Relaxed structures from a DFT study of these cases:
- a 2-atom Au cluster on bare MgO(100)
- a single Au adatom on bare MgO(100)
- a 3-atom Au cluster on bare MgO(100)
- a 4-atom Au cluster on bare MgO(100)
- a 5-atom Au cluster on bare MgO(100)
- a 6-atom Au cluster on bare MgO(100)

They can include metastable forms and reference structures, such as a clean host or a free molecule. Learned potentials proposed many of the starting structures, and made any amorphous part.

A slab (Au3Mg48O48, net moment 1 μB), relaxed in r2SCAN+rVV10 with the first 32 atoms held:
99
Lattice="11.8655 0 0 0 11.8655 0 0 0 22.7" pbc="T T F"
O 1.465 1.476 2
O 4.431 1.476 2
O 7.398 1.476 2
O 10.364 1.476 2
Mg 2.948 2.96 2.04
Mg 5.915 2.96 2.04
Mg 8.881 2.96 2.04
Mg 11.847 2.96 2.04
O 1.465 4.443 2
O 4.431 4.443 2
O 7.398 4.443 2
O 10.364 4.443 2
Mg 2.948 5.926 2.04
Mg 5.915 5.926 2.04
Mg 8.881 5.926 2.04
Mg 11.847 5.926 2.04
O 1.465 7.409 2
O 4.431 7.409 2
O 7.398 7.409 2
O 10.364 7.409 2
Mg 2.948 8.892 2.04
Mg 5.915 8.892 2.04
Mg 8.881 8.892 2.04
Mg 11.847 8.892 2.04
O 1.465 10.376 2
O 4.431 10.376 2
O 7.398 10.376 2
O 10.364 10.376 2
Mg 2.948 11.859 2.04
Mg 5.915 11.859 2.04
Mg 8.881 11.859 2.04
Mg 11.847 11.859 2.04
Mg 1.462 1.476 4.123
Mg 4.431 1.476 4.137
Mg 7.401 1.476 4.123
Mg 10.364 1.476 4.12
O 2.956 2.963 4.135
O 5.907 2.963 4.135
O 8.88 2.958 4.119
O 11.848 2.958 4.119
Mg 1.463 4.442 4.125
Mg 4.431 4.445 4.105
Mg 7.4 4.442 4.125
Mg 10.364 4.443 4.118
O 2.948 5.913 4.122
O 5.914 5.913 4.121
O 8.883 5.924 4.116
O 11.845 5.924 4.116
Mg 1.457 7.409 4.114
Mg 4.431 7.409 4.109
Mg 7.406 7.409 4.114
Mg 10.364 7.409 4.12
O 2.948 8.905 4.121
O 5.914 8.905 4.121
O 8.883 8.894 4.116
O 11.845 8.894 4.116
Mg 1.462 10.377 4.124
Mg 4.431 10.373 4.104
Mg 7.4 10.377 4.125
Mg 10.364 10.375 4.118
O 2.956 11.855 4.135
O 5.907 11.855 4.135
O 8.88 11.861 4.119
O 11.848 11.861 4.119
O 4.431 7.409 6.132
Mg 2.921 0.011 6.229
Mg 5.941 0.011 6.229
O 1.456 1.476 6.243
O 7.407 1.476 6.243
O 10.364 1.476 6.236
Mg 2.921 2.942 6.229
Mg 5.941 2.942 6.229
Mg 8.888 2.962 6.205
Mg 11.84 2.962 6.205
O 1.461 4.44 6.229
O 7.402 4.44 6.229
O 10.364 4.442 6.234
Mg 8.889 5.925 6.204
Mg 11.839 5.925 6.204
Mg 2.905 5.963 6.213
Mg 5.957 5.963 6.213
O 1.442 7.409 6.215
O 7.42 7.409 6.216
O 10.364 7.409 6.234
Mg 2.906 8.855 6.213
Mg 5.957 8.855 6.213
Mg 8.889 8.893 6.204
Mg 11.839 8.893 6.205
O 1.461 10.378 6.229
O 7.402 10.378 6.229
O 10.364 10.376 6.234
Mg 8.888 11.856 6.205
Mg 11.84 11.857 6.205
O 4.431 1.476 6.252
O 4.431 4.401 6.317
O 4.431 10.417 6.318
Au 4.432 5.321 8.403
Au 4.432 9.498 8.403
Au 4.434 7.409 9.872

A slab (Au3Mg48O48, net moment 1 μB), relaxed in PBEsol with the first 32 atoms held:
99
Lattice="11.8655 0 0 0 11.8655 0 0 0 22.7" pbc="T T F"
O 1.465 1.476 2
O 4.431 1.476 2
O 7.398 1.476 2
O 10.364 1.476 2
Mg 2.948 2.96 2.04
Mg 5.915 2.96 2.04
Mg 8.881 2.96 2.04
Mg 11.847 2.96 2.04
O 1.465 4.443 2
O 4.431 4.443 2
O 7.398 4.443 2
O 10.364 4.443 2
Mg 2.948 5.926 2.04
Mg 5.915 5.926 2.04
Mg 8.881 5.926 2.04
Mg 11.847 5.926 2.04
O 1.465 7.409 2
O 4.431 7.409 2
O 7.398 7.409 2
O 10.364 7.409 2
Mg 2.948 8.892 2.04
Mg 5.915 8.892 2.04
Mg 8.881 8.892 2.04
Mg 11.847 8.892 2.04
O 1.465 10.376 2
O 4.431 10.376 2
O 7.398 10.376 2
O 10.364 10.376 2
Mg 2.948 11.859 2.04
Mg 5.915 11.859 2.04
Mg 8.881 11.859 2.04
Mg 11.847 11.859 2.04
O 2.962 0.002 4.131
Mg 1.469 1.488 4.12
Mg 4.429 1.477 4.114
Mg 10.361 1.482 4.134
O 2.965 2.956 4.141
O 8.873 2.961 4.13
O 11.844 2.968 4.119
Mg 1.465 4.445 4.136
Mg 4.43 4.441 4.144
Mg 7.397 4.444 4.138
Mg 10.364 4.447 4.132
O 2.949 5.922 4.132
O 5.916 5.923 4.133
O 8.879 5.929 4.133
O 11.846 5.93 4.132
Mg 1.465 7.407 4.136
Mg 4.431 7.406 4.131
Mg 7.399 7.408 4.138
Mg 10.366 7.41 4.144
O 2.952 8.884 4.119
O 5.923 8.891 4.13
O 11.831 8.896 4.141
Mg 1.461 10.364 4.12
Mg 4.435 10.37 4.134
Mg 10.367 10.375 4.115
O 11.833 11.85 4.131
O 5.908 0.006 4.155
Mg 7.396 1.476 4.151
O 5.905 2.948 4.155
O 8.891 8.904 4.155
Mg 7.4 10.376 4.152
O 8.887 11.846 4.155
Mg 0.03 0.064 6.215
O 1.462 1.504 6.178
O 10.358 1.49 6.238
Mg 8.887 2.966 6.229
Mg 11.842 2.971 6.223
Mg 2.948 5.927 6.231
Mg 5.912 5.93 6.232
Mg 8.884 5.922 6.232
Mg 11.847 5.925 6.231
Mg 2.954 8.88 6.223
Mg 5.908 8.886 6.229
O 1.468 10.348 6.178
O 4.438 10.363 6.238
Mg 2.899 11.787 6.215
Mg 8.872 0.019 6.27
O 7.395 1.48 6.281
Mg 2.917 2.983 6.265
Mg 5.937 2.987 6.264
O 4.432 4.444 6.272
O 7.402 4.448 6.272
O 10.363 4.446 6.261
O 1.458 4.452 6.263
O 1.472 7.4 6.263
O 4.433 7.406 6.261
O 7.394 7.404 6.272
O 10.363 7.408 6.272
Mg 0.013 8.869 6.265
Mg 8.859 8.865 6.265
O 7.4 10.371 6.281
Mg 5.924 11.833 6.27
O 4.458 1.492 6.412
O 10.337 10.36 6.412
Au 3.459 1.084 8.47
Au 11.34 10.767 8.471
Au 1.469 11.854 9.687

A slab (Au3Mg48O48, net moment 1 μB), relaxed in rev-vdW-DF2 with the first 32 atoms held:
99
Lattice="11.8655 0 0 0 11.8655 0 0 0 22.7" pbc="T T F"
O 1.465 1.476 2
O 4.431 1.476 2
O 7.398 1.476 2
O 10.364 1.476 2
Mg 2.948 2.96 2.04
Mg 5.915 2.96 2.04
Mg 8.881 2.96 2.04
Mg 11.847 2.96 2.04
O 1.465 4.443 2
O 4.431 4.443 2
O 7.398 4.443 2
O 10.364 4.443 2
Mg 2.948 5.926 2.04
Mg 5.915 5.926 2.04
Mg 8.881 5.926 2.04
Mg 11.847 5.926 2.04
O 1.465 7.409 2
O 4.431 7.409 2
O 7.398 7.409 2
O 10.364 7.409 2
Mg 2.948 8.892 2.04
Mg 5.915 8.892 2.04
Mg 8.881 8.892 2.04
Mg 11.847 8.892 2.04
O 1.465 10.376 2
O 4.431 10.376 2
O 7.398 10.376 2
O 10.364 10.376 2
Mg 2.948 11.859 2.04
Mg 5.915 11.859 2.04
Mg 8.881 11.859 2.04
Mg 11.847 11.859 2.04
O 2.961 0.001 4.148
Mg 1.468 1.485 4.139
Mg 4.429 1.477 4.131
O 8.874 2.961 4.148
O 11.844 2.967 4.137
Mg 10.364 4.446 4.148
O 2.949 5.923 4.149
O 11.847 5.929 4.149
Mg 4.431 7.406 4.148
O 2.951 8.884 4.137
O 5.922 8.891 4.148
Mg 1.462 10.367 4.139
Mg 10.366 10.375 4.132
O 11.835 11.851 4.147
O 5.91 0.004 4.168
Mg 7.396 1.476 4.165
Mg 10.361 1.48 4.151
O 2.962 2.957 4.157
O 5.907 2.95 4.169
Mg 1.465 4.445 4.152
Mg 4.43 4.442 4.159
Mg 7.397 4.444 4.153
O 5.916 5.923 4.15
O 8.88 5.929 4.151
Mg 1.465 7.407 4.152
Mg 7.398 7.408 4.153
Mg 10.365 7.41 4.16
O 8.889 8.902 4.169
O 11.833 8.895 4.157
Mg 4.434 10.371 4.15
Mg 7.399 10.376 4.165
O 8.886 11.848 4.168
O 1.462 1.498 6.214
O 1.468 10.354 6.214
Mg 8.871 0.017 6.3
Mg 0.024 0.054 6.256
O 7.396 1.48 6.31
O 10.359 1.486 6.27
Mg 2.919 2.981 6.294
Mg 5.936 2.985 6.295
Mg 8.887 2.965 6.267
Mg 11.843 2.969 6.26
O 4.432 4.443 6.302
O 7.402 4.447 6.301
O 10.363 4.446 6.292
O 1.459 4.45 6.293
Mg 2.948 5.927 6.27
Mg 5.912 5.929 6.269
Mg 8.884 5.923 6.269
Mg 11.847 5.925 6.27
O 1.471 7.402 6.293
O 4.433 7.407 6.292
O 7.394 7.405 6.301
O 10.364 7.409 6.302
Mg 0.011 8.871 6.294
Mg 2.953 8.883 6.26
Mg 5.908 8.887 6.267
Mg 8.86 8.867 6.296
O 4.436 10.365 6.269
O 7.4 10.372 6.31
Mg 2.905 11.798 6.256
Mg 5.925 11.835 6.3
O 4.457 1.49 6.413
O 10.339 10.362 6.413
Au 3.487 1.089 8.565
Au 11.31 10.763 8.565
Au 1.471 11.849 9.802

A slab (Au3Mg48O48, net moment 1 μB), relaxed in PBEsol with the first 32 atoms held:
99
Lattice="11.8655 0 0 0 11.8655 0 0 0 22.7" pbc="T T F"
O 1.465 1.476 2
O 4.431 1.476 2
O 7.398 1.476 2
O 10.364 1.476 2
Mg 2.948 2.96 2.04
Mg 5.915 2.96 2.04
Mg 8.881 2.96 2.04
Mg 11.847 2.96 2.04
O 1.465 4.443 2
O 4.431 4.443 2
O 7.398 4.443 2
O 10.364 4.443 2
Mg 2.948 5.926 2.04
Mg 5.915 5.926 2.04
Mg 8.881 5.926 2.04
Mg 11.847 5.926 2.04
O 1.465 7.409 2
O 4.431 7.409 2
O 7.398 7.409 2
O 10.364 7.409 2
Mg 2.948 8.892 2.04
Mg 5.915 8.892 2.04
Mg 8.881 8.892 2.04
Mg 11.847 8.892 2.04
O 1.465 10.376 2
O 4.431 10.376 2
O 7.398 10.376 2
O 10.364 10.376 2
Mg 2.948 11.859 2.04
Mg 5.915 11.859 2.04
Mg 8.881 11.859 2.04
Mg 11.847 11.859 2.04
Mg 1.466 1.477 4.133
Mg 4.429 1.478 4.133
Mg 7.397 1.476 4.142
Mg 10.365 1.478 4.134
O 2.948 2.96 4.131
O 5.913 2.958 4.132
O 8.881 2.96 4.132
O 11.848 2.961 4.132
Mg 1.467 4.441 4.134
Mg 4.43 4.442 4.133
Mg 7.397 4.441 4.134
Mg 10.365 4.443 4.143
O 2.947 5.925 4.132
O 5.912 5.923 4.127
O 8.889 5.931 4.141
O 11.844 5.929 4.142
Mg 1.465 7.408 4.142
Mg 4.43 7.408 4.134
Mg 7.394 7.406 4.14
Mg 10.369 7.404 4.109
O 2.948 8.892 4.132
O 5.92 8.901 4.141
O 8.881 8.892 4.148
O 11.842 8.884 4.141
Mg 1.466 10.376 4.134
Mg 4.431 10.376 4.142
Mg 7.392 10.381 4.108
Mg 10.368 10.379 4.14
O 2.949 11.86 4.132
O 5.918 11.856 4.142
O 8.872 11.854 4.141
O 11.85 11.861 4.127
Mg 2.948 2.96 6.229
Mg 5.913 2.965 6.23
Mg 8.881 2.96 6.232
Mg 11.849 2.954 6.23
Mg 2.953 5.925 6.23
Mg 5.91 5.921 6.226
O 7.391 7.402 6.225
Mg 2.948 8.892 6.232
Mg 8.881 8.892 6.234
O 10.371 10.382 6.226
Mg 2.943 11.86 6.23
Mg 11.852 11.864 6.225
Mg 5.882 0.026 6.254
Mg 8.91 0.027 6.26
O 1.465 1.476 6.264
O 4.424 1.483 6.268
O 7.397 1.482 6.265
O 10.37 1.482 6.264
O 1.472 4.436 6.268
O 4.431 4.443 6.264
O 7.391 4.437 6.264
O 10.365 4.437 6.265
Mg 0.014 5.894 6.255
Mg 8.852 5.892 6.262
O 1.47 7.408 6.265
O 4.426 7.403 6.263
O 10.399 7.375 6.285
Mg 0.015 8.921 6.261
Mg 5.881 8.864 6.261
O 1.471 10.382 6.264
O 4.426 10.377 6.265
O 7.364 10.41 6.285
Au 10.038 7.724 8.445
Au 7.712 10.049 8.445
Au 8.867 8.88 10.387

A slab (Au3Mg48O48, net moment 1 μB), relaxed in rev-vdW-DF2 with the first 32 atoms held:
99
Lattice="11.8655 0 0 0 11.8655 0 0 0 22.7" pbc="T T F"
O 1.465 1.476 2
O 4.431 1.476 2
O 7.398 1.476 2
O 10.364 1.476 2
Mg 2.948 2.96 2.04
Mg 5.915 2.96 2.04
Mg 8.881 2.96 2.04
Mg 11.847 2.96 2.04
O 1.465 4.443 2
O 4.431 4.443 2
O 7.398 4.443 2
O 10.364 4.443 2
Mg 2.948 5.926 2.04
Mg 5.915 5.926 2.04
Mg 8.881 5.926 2.04
Mg 11.847 5.926 2.04
O 1.465 7.409 2
O 4.431 7.409 2
O 7.398 7.409 2
O 10.364 7.409 2
Mg 2.948 8.892 2.04
Mg 5.915 8.892 2.04
Mg 8.881 8.892 2.04
Mg 11.847 8.892 2.04
O 1.465 10.376 2
O 4.431 10.376 2
O 7.398 10.376 2
O 10.364 10.376 2
Mg 2.948 11.859 2.04
Mg 5.915 11.859 2.04
Mg 8.881 11.859 2.04
Mg 11.847 11.859 2.04
Mg 4.429 1.478 4.149
Mg 10.365 1.478 4.15
O 2.948 2.96 4.149
O 5.914 2.959 4.15
O 11.848 2.961 4.15
Mg 1.467 4.441 4.15
O 5.913 5.924 4.146
Mg 4.43 7.408 4.15
Mg 10.369 7.404 4.127
Mg 1.467 10.377 4.15
Mg 7.393 10.38 4.126
O 11.849 11.86 4.146
Mg 1.466 1.477 4.15
Mg 7.397 1.477 4.158
O 8.881 2.96 4.151
Mg 4.431 4.442 4.15
Mg 7.397 4.441 4.15
Mg 10.365 4.442 4.158
O 2.947 5.925 4.15
O 8.889 5.931 4.158
O 11.845 5.929 4.158
Mg 1.465 7.408 4.158
Mg 7.395 7.407 4.156
O 2.948 8.892 4.151
O 5.919 8.9 4.158
O 8.881 8.892 4.164
O 11.843 8.885 4.158
Mg 4.431 10.377 4.157
Mg 10.367 10.378 4.156
O 2.949 11.86 4.15
O 5.917 11.856 4.158
O 8.873 11.854 4.158
Mg 5.884 0.024 6.287
Mg 8.908 0.025 6.291
O 1.465 1.476 6.295
O 4.425 1.483 6.298
O 7.397 1.479 6.295
O 10.37 1.481 6.295
Mg 2.948 2.959 6.267
Mg 5.913 2.964 6.268
Mg 8.881 2.959 6.27
Mg 11.849 2.955 6.268
O 1.471 4.436 6.298
O 4.432 4.443 6.295
O 7.392 4.438 6.295
O 10.365 4.44 6.295
Mg 0.013 5.895 6.287
Mg 2.953 5.925 6.268
Mg 5.911 5.922 6.265
Mg 8.854 5.894 6.291
O 1.468 7.408 6.295
O 4.426 7.404 6.295
O 7.395 7.406 6.261
O 10.394 7.379 6.313
Mg 0.014 8.919 6.291
Mg 2.948 8.892 6.27
Mg 5.882 8.865 6.291
Mg 8.881 8.893 6.273
O 1.47 10.381 6.295
O 4.429 10.376 6.295
O 7.368 10.405 6.313
O 10.367 10.378 6.261
Mg 2.943 11.86 6.268
Mg 11.851 11.863 6.264
Au 10.067 7.702 8.529
Au 7.69 10.079 8.529
Au 8.877 8.888 10.485

A slab (Au4Mg48O48), relaxed in r2SCAN+rVV10 with the first 32 atoms held:
100
Lattice="11.8655 0 0 0 11.8655 0 0 0 22.7" pbc="T T F"
O 1.465 1.476 2
O 4.431 1.476 2
O 7.398 1.476 2
O 10.364 1.476 2
Mg 2.948 2.96 2.04
Mg 5.915 2.96 2.04
Mg 8.881 2.96 2.04
Mg 11.847 2.96 2.04
O 1.465 4.443 2
O 4.431 4.443 2
O 7.398 4.443 2
O 10.364 4.443 2
Mg 2.948 5.926 2.04
Mg 5.915 5.926 2.04
Mg 8.881 5.926 2.04
Mg 11.847 5.926 2.04
O 1.465 7.409 2
O 4.431 7.409 2
O 7.398 7.409 2
O 10.364 7.409 2
Mg 2.948 8.892 2.04
Mg 5.915 8.892 2.04
Mg 8.881 8.892 2.04
Mg 11.847 8.892 2.04
O 1.465 10.376 2
O 4.431 10.376 2
O 7.398 10.376 2
O 10.364 10.376 2
Mg 2.948 11.859 2.04
Mg 5.915 11.859 2.04
Mg 8.881 11.859 2.04
Mg 11.847 11.859 2.04
Mg 1.465 1.48 4.128
Mg 4.436 1.483 4.122
Mg 7.398 1.478 4.121
Mg 10.359 1.482 4.119
O 2.952 2.958 4.127
O 5.913 2.96 4.124
O 8.88 2.959 4.12
O 11.845 2.954 4.119
Mg 1.466 4.446 4.122
Mg 4.431 4.447 4.124
Mg 7.395 4.445 4.124
Mg 10.362 4.444 4.121
O 2.949 5.921 4.122
O 5.917 5.917 4.12
O 8.88 5.925 4.118
O 11.842 5.927 4.115
Mg 1.466 7.406 4.121
Mg 4.439 7.401 4.107
Mg 7.396 7.406 4.123
Mg 10.358 7.402 4.118
O 2.937 8.907 4.125
O 5.921 8.899 4.109
O 8.885 8.893 4.12
O 11.851 8.906 4.129
Mg 1.467 10.372 4.091
Mg 4.434 10.373 4.124
Mg 7.398 10.375 4.118
Mg 10.361 10.375 4.125
O 11.857 11.849 4.136
O 2.938 11.852 4.135
O 5.913 11.862 4.12
O 8.884 11.859 4.121
Mg 2.992 0.034 6.215
Mg 11.805 0.035 6.216
O 1.463 1.469 6.244
O 4.439 1.482 6.24
O 7.401 1.473 6.238
O 10.357 1.483 6.238
Mg 2.938 2.968 6.22
Mg 5.927 2.954 6.211
Mg 8.879 2.964 6.205
Mg 11.845 2.971 6.204
O 1.454 4.436 6.216
O 7.398 4.441 6.24
O 10.362 4.442 6.236
Mg 2.926 5.94 6.242
Mg 5.915 5.939 6.232
Mg 8.876 5.923 6.206
Mg 11.847 5.918 6.207
O 1.448 7.424 6.198
O 4.46 7.419 6.151
O 7.405 7.413 6.235
O 10.353 7.401 6.233
Mg 3.015 8.824 6.216
Mg 11.799 8.843 6.208
Mg 5.924 8.89 6.201
Mg 8.871 8.89 6.206
O 4.428 10.381 6.229
O 7.399 10.377 6.235
O 10.369 10.376 6.241
Mg 5.923 11.856 6.205
Mg 8.872 11.858 6.205
O 4.443 4.419 6.27
O 1.451 10.399 6.325
Au 1.659 10.015 8.379
Au 3.981 5.59 8.66
Au 2.894 7.721 9.47
Au 1.868 9.682 10.874

A slab (Au4Mg48O48), relaxed in r2SCAN+rVV10 with the first 32 atoms held:
100
Lattice="11.8655 0 0 0 11.8655 0 0 0 22.7" pbc="T T F"
O 1.465 1.476 2
O 4.431 1.476 2
O 7.398 1.476 2
O 10.364 1.476 2
Mg 2.948 2.96 2.04
Mg 5.915 2.96 2.04
Mg 8.881 2.96 2.04
Mg 11.847 2.96 2.04
O 1.465 4.443 2
O 4.431 4.443 2
O 7.398 4.443 2
O 10.364 4.443 2
Mg 2.948 5.926 2.04
Mg 5.915 5.926 2.04
Mg 8.881 5.926 2.04
Mg 11.847 5.926 2.04
O 1.465 7.409 2
O 4.431 7.409 2
O 7.398 7.409 2
O 10.364 7.409 2
Mg 2.948 8.892 2.04
Mg 5.915 8.892 2.04
Mg 8.881 8.892 2.04
Mg 11.847 8.892 2.04
O 1.465 10.376 2
O 4.431 10.376 2
O 7.398 10.376 2
O 10.364 10.376 2
Mg 2.948 11.859 2.04
Mg 5.915 11.859 2.04
Mg 8.881 11.859 2.04
Mg 11.847 11.859 2.04
O 2.945 0.006 4.14
Mg 1.461 1.476 4.098
Mg 4.436 1.477 4.101
Mg 7.399 1.476 4.12
Mg 10.361 1.476 4.119
O 2.945 2.947 4.14
O 5.912 2.959 4.12
O 8.88 2.963 4.112
O 11.855 2.955 4.128
Mg 1.462 4.445 4.124
Mg 4.436 4.447 4.12
Mg 7.4 4.447 4.116
Mg 10.36 4.447 4.117
O 2.948 5.924 4.116
O 5.916 5.927 4.114
O 8.88 5.928 4.114
O 11.847 5.925 4.116
Mg 1.464 7.409 4.117
Mg 4.432 7.409 4.117
Mg 7.398 7.409 4.117
Mg 10.363 7.409 4.119
O 2.948 8.894 4.116
O 5.916 8.891 4.114
O 8.88 8.89 4.114
O 11.846 8.893 4.116
Mg 1.462 10.373 4.124
Mg 4.436 10.371 4.12
Mg 7.401 10.372 4.116
Mg 10.36 10.371 4.117
O 5.912 11.86 4.12
O 8.88 11.856 4.113
O 11.854 11.864 4.129
O 4.472 1.476 6.201
O 7.402 1.476 6.225
O 10.355 1.476 6.202
Mg 2.961 3.03 6.231
Mg 5.952 2.986 6.212
Mg 8.879 2.958 6.201
Mg 11.794 2.999 6.221
O 1.46 4.447 6.228
O 7.403 4.449 6.228
O 4.44 4.452 6.222
O 10.354 4.453 6.226
Mg 2.949 5.939 6.202
Mg 5.918 5.933 6.2
Mg 8.88 5.929 6.2
Mg 11.845 5.934 6.203
O 1.465 7.409 6.23
O 4.431 7.409 6.229
O 7.397 7.409 6.23
O 10.364 7.409 6.231
Mg 2.949 8.879 6.202
Mg 5.917 8.886 6.2
Mg 8.88 8.889 6.2
Mg 11.845 8.884 6.203
O 1.46 10.37 6.228
O 4.44 10.365 6.222
O 7.403 10.37 6.228
O 10.354 10.365 6.226
Mg 2.961 11.787 6.231
Mg 5.952 11.832 6.211
Mg 11.793 11.819 6.221
Mg 8.879 11.86 6.201
O 1.476 1.477 6.258
Au 1.157 1.474 8.37
Au 4.167 1.476 8.406
Au 2.821 1.474 10.537
Au 0.156 1.468 10.718

A slab (Au4Mg48O48), relaxed in r2SCAN+rVV10 with the first 32 atoms held:
100
Lattice="11.8655 0 0 0 11.8655 0 0 0 22.7" pbc="T T F"
O 1.465 1.476 2
O 4.431 1.476 2
O 7.398 1.476 2
O 10.364 1.476 2
Mg 2.948 2.96 2.04
Mg 5.915 2.96 2.04
Mg 8.881 2.96 2.04
Mg 11.847 2.96 2.04
O 1.465 4.443 2
O 4.431 4.443 2
O 7.398 4.443 2
O 10.364 4.443 2
Mg 2.948 5.926 2.04
Mg 5.915 5.926 2.04
Mg 8.881 5.926 2.04
Mg 11.847 5.926 2.04
O 1.465 7.409 2
O 4.431 7.409 2
O 7.398 7.409 2
O 10.364 7.409 2
Mg 2.948 8.892 2.04
Mg 5.915 8.892 2.04
Mg 8.881 8.892 2.04
Mg 11.847 8.892 2.04
O 1.465 10.376 2
O 4.431 10.376 2
O 7.398 10.376 2
O 10.364 10.376 2
Mg 2.948 11.859 2.04
Mg 5.915 11.859 2.04
Mg 8.881 11.859 2.04
Mg 11.847 11.859 2.04
O 11.856 0.004 4.132
Mg 1.458 1.486 4.09
Mg 4.447 1.493 4.11
Mg 7.397 1.489 4.122
Mg 10.357 1.48 4.13
O 2.929 2.952 4.122
O 5.921 2.966 4.112
O 8.888 2.962 4.12
O 11.853 2.951 4.133
Mg 1.465 4.445 4.126
Mg 4.444 4.442 4.122
Mg 7.394 4.439 4.125
Mg 10.358 4.444 4.123
O 2.945 5.93 4.117
O 5.917 5.933 4.121
O 8.883 5.928 4.118
O 11.847 5.924 4.12
Mg 1.463 7.403 4.119
Mg 4.434 7.402 4.129
Mg 7.399 7.403 4.123
Mg 10.361 7.407 4.12
O 2.958 8.901 4.132
O 5.907 8.898 4.132
O 8.879 8.892 4.12
O 11.846 8.891 4.116
Mg 1.456 10.367 4.119
Mg 4.441 10.368 4.091
Mg 7.4 10.376 4.126
Mg 10.358 10.374 4.119
O 5.907 11.84 4.122
O 2.941 11.851 4.123
O 8.884 11.856 4.118
O 4.43 1.475 6.132
Mg 5.958 0.038 6.212
O 7.415 1.471 6.203
O 10.364 1.475 6.244
Mg 2.994 3.003 6.212
Mg 8.867 2.959 6.225
Mg 11.814 2.99 6.221
O 1.462 4.441 6.237
O 10.362 4.449 6.241
O 4.426 4.461 6.203
O 7.416 4.461 6.225
Mg 2.951 5.922 6.208
Mg 5.914 5.912 6.225
Mg 8.883 5.929 6.207
Mg 11.846 5.928 6.206
O 1.459 7.405 6.236
O 4.43 7.409 6.243
O 7.403 7.407 6.241
O 10.366 7.411 6.235
Mg 2.922 8.855 6.22
Mg 5.945 8.859 6.221
Mg 8.883 8.89 6.206
Mg 11.84 8.885 6.2
O 1.46 10.371 6.213
O 7.396 10.373 6.237
O 10.36 10.37 6.236
Mg 2.939 11.849 6.151
Mg 11.81 11.832 6.221
Mg 8.877 11.862 6.208
O 1.412 1.487 6.343
Mg 5.919 2.964 6.302
O 4.441 10.322 6.342
Au 2.349 1.296 8.43
Au 4.251 11.259 8.431
Au 6.494 3.541 8.972
Au 4.726 1.77 9.424

A slab (Au4Mg48O48), relaxed in r2SCAN+rVV10 with the first 32 atoms held:
100
Lattice="11.8655 0 0 0 11.8655 0 0 0 22.7" pbc="T T F"
O 1.465 1.476 2
O 4.431 1.476 2
O 7.398 1.476 2
O 10.364 1.476 2
Mg 2.948 2.96 2.04
Mg 5.915 2.96 2.04
Mg 8.881 2.96 2.04
Mg 11.847 2.96 2.04
O 1.465 4.443 2
O 4.431 4.443 2
O 7.398 4.443 2
O 10.364 4.443 2
Mg 2.948 5.926 2.04
Mg 5.915 5.926 2.04
Mg 8.881 5.926 2.04
Mg 11.847 5.926 2.04
O 1.465 7.409 2
O 4.431 7.409 2
O 7.398 7.409 2
O 10.364 7.409 2
Mg 2.948 8.892 2.04
Mg 5.915 8.892 2.04
Mg 8.881 8.892 2.04
Mg 11.847 8.892 2.04
O 1.465 10.376 2
O 4.431 10.376 2
O 7.398 10.376 2
O 10.364 10.376 2
Mg 2.948 11.859 2.04
Mg 5.915 11.859 2.04
Mg 8.881 11.859 2.04
Mg 11.847 11.859 2.04
O 11.84 0.003 4.136
Mg 1.467 1.476 4.132
Mg 4.434 1.476 4.116
Mg 7.396 1.476 4.115
Mg 10.361 1.476 4.09
O 2.947 2.956 4.128
O 5.907 2.959 4.125
O 8.897 2.958 4.122
O 11.84 2.95 4.136
Mg 1.468 4.448 4.12
Mg 4.433 4.443 4.126
Mg 7.393 4.449 4.117
Mg 10.364 4.446 4.125
O 2.946 5.926 4.118
O 5.914 5.928 4.116
O 8.883 5.927 4.118
O 11.848 5.924 4.12
Mg 1.466 7.409 4.121
Mg 4.432 7.409 4.119
Mg 7.397 7.409 4.122
Mg 10.363 7.409 4.119
O 2.946 8.892 4.118
O 5.914 8.89 4.116
O 8.883 8.891 4.118
O 11.848 8.894 4.12
Mg 1.468 10.371 4.12
Mg 4.433 10.376 4.126
Mg 7.393 10.37 4.117
Mg 10.364 10.373 4.124
O 2.947 11.862 4.128
O 5.907 11.859 4.125
O 8.897 11.86 4.122
O 7.431 1.476 6.145
O 1.454 1.476 6.246
Mg 0.018 3 6.222
Mg 2.94 2.981 6.221
Mg 5.941 2.987 6.238
Mg 8.831 3.007 6.211
O 4.428 4.449 6.229
O 10.365 4.439 6.235
O 1.468 4.453 6.24
O 7.397 4.464 6.221
Mg 2.953 5.932 6.205
Mg 5.912 5.931 6.207
Mg 8.879 5.935 6.206
Mg 11.847 5.935 6.206
O 1.464 7.409 6.237
O 4.431 7.409 6.235
O 7.398 7.409 6.236
O 10.365 7.409 6.237
Mg 2.953 8.886 6.205
Mg 5.912 8.887 6.207
Mg 8.879 8.883 6.206
Mg 11.847 8.884 6.206
O 1.468 10.365 6.24
O 4.428 10.37 6.23
O 7.397 10.355 6.221
O 10.365 10.379 6.235
Mg 0.018 11.818 6.222
Mg 2.94 11.838 6.221
Mg 5.941 11.831 6.238
Mg 8.832 11.812 6.211
O 4.38 1.476 6.276
O 10.386 1.476 6.304
Au 10.072 1.482 8.385
Au 5.387 1.478 8.452
Au 7.578 1.483 9.681
Au 9.899 1.493 10.907
